Relaxed structures: C2/m As2Te3(100) on Pm-3m BaSnO3(100)

2 cells of As2Te3(100) on 5 of BaSnO3(100), with [010] along [010]; the film is strained by +2.9% and +2.5% in the plane and −0.9% along its normal. The learned potential PET-MAD placed the film on the substrate, for up to three pairs of terminations. DFT then relaxed up to 6 Å on each side of the interface, with the rest of the substrate held and the rest of the film rigid, and the same atoms of each slab alone.

The interface (32 As, 25 Ba, 75 O, 25 Sn and 48 Te atoms), relaxed in r2SCAN+rVV10:
205
Lattice="4.1233 0 0 0 20.6164 0 0 0 64" pbc="T T F"
O 2.059 2.06 7.454
O 2.059 6.183 7.454
O 2.059 10.307 7.454
O 2.059 14.43 7.454
O 2.059 18.553 7.454
Ba 0.001 -0.001 7.578
Ba 0.001 4.122 7.578
Ba 0.001 8.245 7.578
Ba 0.001 12.369 7.578
Ba 0.001 16.492 7.578
O 2.062 -0.002 9.514
O 0 2.06 9.514
Sn 2.061 2.059 9.493
O 2.062 4.122 9.514
O 0 6.183 9.514
Sn 2.061 6.183 9.493
O 2.062 8.245 9.514
O 0 10.307 9.514
Sn 2.061 10.306 9.493
O 2.062 12.368 9.514
O 0 14.43 9.514
Sn 2.061 14.429 9.493
O 2.062 16.491 9.514
O 0 18.553 9.514
Sn 2.061 18.552 9.493
O 2.061 2.062 11.564
Ba 4.121 4.12 11.593
O 2.061 6.185 11.564
Ba 4.121 8.244 11.593
O 2.061 10.309 11.564
Ba 4.121 12.367 11.593
O 2.061 14.432 11.564
Ba 4.121 16.49 11.593
O 2.061 18.555 11.564
Ba 4.121 20.614 11.593
O 2.062 0 13.627
O 0 2.062 13.627
Sn 2.062 2.062 13.627
O 2.062 4.123 13.627
O 0 6.185 13.627
Sn 2.062 6.185 13.627
O 2.062 8.246 13.627
O 0 10.308 13.627
Sn 2.062 10.308 13.627
O 2.062 12.37 13.627
O 0 14.431 13.627
Sn 2.062 14.431 13.627
O 2.062 16.493 13.627
O 0 18.555 13.627
Sn 2.062 18.555 13.627
Ba 0 0 15.689
O 2.062 2.062 15.689
Ba 0 4.123 15.689
O 2.062 6.185 15.689
Ba 0 8.246 15.689
O 2.062 10.308 15.689
Ba 0 12.37 15.689
O 2.062 14.431 15.689
Ba 0 16.493 15.689
O 2.062 18.555 15.689
O 2.062 0 17.75
O 0 2.062 17.75
Sn 2.062 2.062 17.75
O 2.062 4.123 17.75
O 0 6.185 17.75
Sn 2.062 6.185 17.75
O 2.062 8.246 17.75
O 0 10.308 17.75
Sn 2.062 10.308 17.75
O 2.062 12.37 17.75
O 0 14.431 17.75
Sn 2.062 14.431 17.75
O 2.062 16.493 17.75
O 0 18.555 17.75
Sn 2.062 18.555 17.75
Ba 0 0 19.812
O 2.062 2.062 19.812
Ba 0 4.123 19.812
O 2.062 6.185 19.812
Ba 0 8.246 19.812
O 2.062 10.308 19.812
Ba 0 12.37 19.812
O 2.062 14.431 19.812
Ba 0 16.493 19.812
O 2.062 18.555 19.812
O 2.062 0.003 21.871
O 0.001 2.066 21.873
Sn 2.062 2.063 21.862
O 2.062 4.127 21.878
O 0 6.186 21.874
Sn 2.062 6.19 21.859
O 2.062 8.248 21.851
O 0 10.309 21.873
Sn 2.062 10.309 21.861
O 2.062 12.372 21.886
O 0.001 14.434 21.878
Sn 2.063 14.435 21.872
O 2.063 16.496 21.876
O 0.001 18.559 21.877
Sn 2.062 18.557 21.866
O 2.064 2.055 23.921
O 2.062 6.229 23.916
O 2.062 10.261 23.917
O 2.065 14.452 23.94
O 2.063 18.566 23.927
Ba 0.002 0.001 23.972
Ba 0.001 4.136 23.963
Ba 0 8.248 23.955
Ba 0.002 12.376 23.979
Ba 0.002 16.503 23.979
Sn 2.063 2.071 25.931
O 2.062 4.161 25.901
Sn 2.062 6.199 25.931
Sn 2.062 10.287 25.931
O 2.062 12.329 25.907
Sn 2.064 18.572 25.948
O 2.064 0.004 25.983
O 0.003 2.088 25.984
O 0 6.184 26.007
O 2.062 8.243 25.994
O 0 10.308 26.01
O 0.004 14.419 25.969
Sn 2.065 14.464 25.965
O 2.064 16.526 25.987
O 0.002 18.573 25.986
Te 2.115 13.327 28.705
Te 2.125 2.611 28.856
As 0.068 4.129 29.805
As 0.056 14.658 29.924
Te 0.059 9.885 29.984
Te 0.063 20.201 30.06
As 2.117 11.466 31.192
As 2.122 1.091 31.294
Te 2.122 6.667 31.274
Te 2.123 17.026 31.332
Te 0.064 3.082 32.2
Te 0.058 13.382 32.205
As 0.062 8.464 32.336
As 0.063 18.772 32.469
Te 2.121 10.09 33.497
As 2.124 5.375 33.578
As 2.124 15.678 33.595
Te 2.124 20.323 33.672
Te 0.062 6.684 34.854
Te 0.062 16.992 34.854
Te 0.055 2.337 35.824
Te 0.055 12.645 35.824
As 2.118 3.65 37.035
As 2.118 13.958 37.035
Te 2.115 9.208 37.207
Te 2.115 19.516 37.207
As 0.056 0.548 38.307
As 0.056 10.857 38.307
Te 0.049 5.974 38.555
Te 0.049 16.282 38.555
Te 2.119 2.429 39.358
Te 2.119 12.737 39.358
As 2.111 7.863 39.604
As 2.111 18.171 39.604
Te 0.049 9.514 40.7
Te 0.049 19.822 40.7
As 0.061 4.762 40.876
As 0.061 15.07 40.876
Te 2.124 6.075 42.087
Te 2.124 16.384 42.087
Te 2.117 1.728 43.057
Te 2.117 12.037 43.057
As 0.057 3.041 44.269
As 0.057 13.35 44.269
Te 0.054 8.6 44.44
Te 0.054 18.908 44.44
As 2.117 10.248 45.54
As 2.117 20.556 45.54
Te 2.111 5.365 45.788
Te 2.111 15.673 45.788
Te 0.057 1.82 46.591
Te 0.057 12.128 46.591
As 0.05 7.254 46.837
As 0.05 17.562 46.837
Te 2.111 8.905 47.933
Te 2.111 19.213 47.933
As 2.122 4.153 48.11
As 2.122 14.461 48.11
Te 0.062 5.467 49.321
Te 0.062 15.775 49.321
Te 0.055 1.12 50.29
Te 0.055 11.428 50.29
As 2.118 2.433 51.502
As 2.118 12.741 51.502
Te 2.112 8.012 51.611
Te 2.112 18.32 51.611
As 0.052 9.649 52.755
As 0.052 19.957 52.755
Te 0.057 4.797 53.007
Te 0.057 15.105 53.007
Te 2.118 1.168 53.805
Te 2.118 11.476 53.805
As 2.112 6.687 54.008
As 2.112 16.995 54.008
Te 0.055 8.303 55.151
Te 0.055 18.611 55.151
As 0.059 3.674 55.365
As 0.059 13.982 55.365
Te 2.116 5.005 56.55
Te 2.116 15.313 56.55

The strained slab of C2/m As2Te3(100) alone (32 As and 48 Te atoms), relaxed in r2SCAN+rVV10:
80
Lattice="4.1233 0 0 0 20.6164 0 0 0 40.96" pbc="T T F"
Te 2.131 2.807 6.542
Te 2.13 13.118 6.543
As 0.068 4.175 7.712
As 0.068 14.485 7.712
Te 0.069 9.873 7.926
Te 0.069 20.181 7.926
As 2.13 1.154 9.06
As 2.129 11.462 9.06
Te 2.132 6.674 9.217
Te 2.132 16.983 9.216
Te 0.069 3.043 10.063
Te 0.069 13.352 10.063
As 0.069 8.474 10.306
As 0.069 18.782 10.306
Te 2.131 10.093 11.432
Te 2.131 20.401 11.432
As 2.133 5.368 11.494
As 2.133 15.677 11.493
Te 0.071 6.681 12.761
Te 0.071 16.989 12.761
Te 0.064 2.334 13.73
Te 0.064 12.642 13.73
As 2.127 3.647 14.942
As 2.127 13.955 14.942
Te 2.124 9.205 15.114
Te 2.124 19.513 15.114
As 0.065 0.545 16.213
As 0.065 10.854 16.213
Te 0.059 5.971 16.461
Te 0.059 16.279 16.461
Te 2.128 2.426 17.264
Te 2.128 12.734 17.264
As 2.121 7.86 17.511
As 2.121 18.168 17.511
Te 0.059 9.511 18.607
Te 0.059 19.819 18.607
As 0.07 4.759 18.783
As 0.07 15.067 18.783
Te 2.133 6.072 19.994
Te 2.133 16.381 19.994
Te 2.126 1.726 20.963
Te 2.126 12.034 20.963
As 0.066 3.038 22.175
As 0.066 13.347 22.175
Te 0.063 8.597 22.347
Te 0.063 18.905 22.347
As 2.127 10.245 23.446
As 2.127 20.553 23.446
Te 2.12 5.362 23.694
Te 2.12 15.67 23.694
Te 0.067 1.817 24.498
Te 0.067 12.125 24.498
As 0.059 7.251 24.744
As 0.059 17.559 24.744
Te 2.12 8.902 25.84
Te 2.12 19.21 25.84
As 2.132 4.15 26.016
As 2.132 14.458 26.016
Te 0.071 5.464 27.227
Te 0.071 15.772 27.227
Te 0.064 1.117 28.197
Te 0.064 11.425 28.197
As 2.127 2.43 29.408
As 2.127 12.738 29.408
Te 2.122 8.009 29.518
Te 2.122 18.317 29.518
As 0.061 9.646 30.661
As 0.061 19.954 30.661
Te 0.066 4.794 30.914
Te 0.066 15.102 30.914
Te 2.127 1.165 31.712
Te 2.127 11.473 31.712
As 2.121 6.684 31.914
As 2.121 16.992 31.914
Te 0.065 8.3 33.057
Te 0.065 18.608 33.057
As 0.068 3.671 33.272
As 0.068 13.979 33.272
Te 2.126 5.002 34.456
Te 2.126 15.31 34.456

The interface (32 As, 25 Ba, 75 O, 25 Sn and 48 Te atoms), relaxed in r2SCAN+rVV10:
205
Lattice="4.1233 0 0 0 20.6164 0 0 0 64" pbc="T T F"
O 2.064 -0.002 7.465
Sn 2.06 2.06 7.484
O 4.122 2.059 7.465
O 2.064 4.122 7.465
Sn 2.06 6.184 7.484
O 4.122 6.182 7.465
O 2.064 8.245 7.465
Sn 2.06 10.307 7.484
O 4.122 10.306 7.465
O 2.064 12.368 7.465
Sn 2.06 14.43 7.484
O 4.122 14.429 7.465
O 2.064 16.491 7.465
Sn 2.06 18.553 7.484
O 4.122 18.552 7.465
O 2.062 2.061 9.51
Ba 4.122 4.12 9.456
O 2.062 6.184 9.51
Ba 4.122 8.243 9.456
O 2.062 10.307 9.51
Ba 4.122 12.366 9.456
O 2.062 14.43 9.51
Ba 4.122 16.49 9.456
O 2.062 18.554 9.51
Ba 4.122 20.613 9.456
O 2.064 -0.002 11.567
O 0.001 2.061 11.566
Sn 2.062 2.06 11.572
O 2.064 4.122 11.567
O 0.001 6.184 11.566
Sn 2.062 6.183 11.572
O 2.064 8.245 11.567
O 0.001 10.308 11.566
Sn 2.062 10.306 11.572
O 2.064 12.368 11.567
O 0.001 14.431 11.566
Sn 2.062 14.43 11.572
O 2.064 16.491 11.567
O 0.001 18.554 11.566
Sn 2.062 18.553 11.572
Ba 0 0 13.627
O 2.062 2.062 13.627
Ba 0 4.123 13.627
O 2.062 6.185 13.627
Ba 0 8.246 13.627
O 2.062 10.308 13.627
Ba 0 12.37 13.627
O 2.062 14.431 13.627
Ba 0 16.493 13.627
O 2.062 18.555 13.627
O 2.062 0 15.688
O 0 2.062 15.688
Sn 2.062 2.062 15.688
O 2.062 4.123 15.688
O 0 6.185 15.688
Sn 2.062 6.185 15.688
O 2.062 8.246 15.688
O 0 10.308 15.688
Sn 2.062 10.308 15.688
O 2.062 12.37 15.688
O 0 14.431 15.688
Sn 2.062 14.431 15.688
O 2.062 16.493 15.688
O 0 18.555 15.688
Sn 2.062 18.555 15.688
Ba 0 0 17.75
O 2.062 2.062 17.75
Ba 0 4.123 17.75
O 2.062 6.185 17.75
Ba 0 8.246 17.75
O 2.062 10.308 17.75
Ba 0 12.37 17.75
O 2.062 14.431 17.75
Ba 0 16.493 17.75
O 2.062 18.555 17.75
O 2.062 0 19.811
O 0 2.062 19.811
Sn 2.062 2.062 19.811
O 2.062 4.123 19.811
O 0 6.185 19.811
Sn 2.062 6.185 19.811
O 2.062 8.246 19.811
O 0 10.308 19.811
Sn 2.062 10.308 19.811
O 2.062 12.37 19.811
O 0 14.431 19.811
Sn 2.062 14.431 19.811
O 2.062 16.493 19.811
O 0 18.555 19.811
Sn 2.062 18.555 19.811
Ba 4.123 4.127 21.845
Ba 4.123 0.003 21.854
O 2.061 2.058 21.866
O 2.061 6.186 21.864
Ba 0 8.248 21.851
O 2.062 10.318 21.867
Ba 0 12.364 21.857
O 2.062 14.439 21.878
Ba 0 16.493 21.858
O 2.061 18.539 21.873
O 2.06 0.002 23.912
Sn 2.06 2.06 23.937
O 4.122 2.062 23.908
O 2.059 4.127 23.903
Sn 2.06 6.196 23.934
O 4.122 6.187 23.904
O 2.061 8.252 23.898
O 0 10.309 23.918
Sn 2.061 10.302 23.943
O 2.062 12.37 23.918
Sn 2.061 18.567 23.945
O 4.122 18.555 23.916
O 0.001 14.44 23.968
Sn 2.063 14.422 23.951
O 2.061 16.484 23.959
Ba 4.117 4.124 25.809
Ba 4.122 0.039 25.907
Ba 4.122 8.233 25.888
Ba 4.123 12.286 25.9
Ba 4.119 16.593 25.869
O 2.061 2.054 25.968
O 2.062 6.223 25.963
O 2.062 10.305 25.975
O 2.068 14.355 26.016
O 2.061 18.558 25.976
Te 2.018 14.827 28.518
Te 2.027 4.314 28.839
As 4.086 5.763 29.941
Te 4.077 11.418 29.949
As 4.079 16.066 29.932
Te 4.081 1.161 30.038
As 2.012 13.06 31.067
As 2.019 2.704 31.23
Te 2.02 8.14 31.282
Te 2.015 18.536 31.31
Te 4.077 14.816 32.215
Te 4.082 4.585 32.276
As 4.08 10.009 32.329
As 4.082 20.307 32.428
Te 2.019 11.628 33.419
Te 2.015 1.255 33.615
As 2.016 6.914 33.609
As 2.017 17.246 33.59
Te 4.078 8.26 34.843
Te 4.078 18.569 34.843
Te 4.071 3.913 35.812
Te 4.071 14.221 35.812
As 2.011 5.226 37.024
As 2.011 15.534 37.024
Te 2.008 0.476 37.196
Te 2.008 10.784 37.196
As 4.072 2.124 38.295
As 4.072 12.432 38.295
Te 4.065 7.55 38.543
Te 4.065 17.858 38.543
Te 2.012 4.005 39.346
Te 2.012 14.313 39.346
As 2.004 9.439 39.593
As 2.004 19.747 39.593
Te 4.065 0.782 40.688
Te 4.065 11.09 40.688
As 4.077 6.338 40.865
As 4.077 16.646 40.865
Te 2.017 7.651 42.076
Te 2.017 17.96 42.076
Te 2.009 3.304 43.045
Te 2.009 13.613 43.045
As 4.073 4.617 44.257
As 4.073 14.925 44.257
Te 4.069 10.175 44.429
Te 4.069 20.484 44.429
As 2.01 1.516 45.528
As 2.01 11.824 45.528
Te 2.004 6.941 45.776
Te 2.004 17.249 45.776
Te 4.073 3.396 46.58
Te 4.073 13.704 46.58
As 4.066 8.83 46.826
As 4.066 19.138 46.826
Te 2.004 0.173 47.922
Te 2.004 10.481 47.922
As 2.015 5.729 48.098
As 2.015 16.037 48.098
Te 4.078 7.043 49.309
Te 4.078 17.351 49.309
Te 4.071 2.696 50.278
Te 4.071 13.004 50.278
As 2.011 4.009 51.49
As 2.011 14.317 51.49
Te 2.005 9.588 51.6
Te 2.005 19.896 51.6
As 4.068 0.917 52.743
As 4.068 11.225 52.743
Te 4.073 6.373 52.995
Te 4.073 16.681 52.995
Te 2.01 2.744 53.793
Te 2.01 13.052 53.793
As 2.005 8.263 53.996
As 2.005 18.571 53.996
Te 4.071 9.879 55.139
Te 4.071 20.187 55.139
As 4.074 5.25 55.354
As 4.074 15.558 55.354
Te 2.009 6.581 56.538
Te 2.009 16.889 56.538
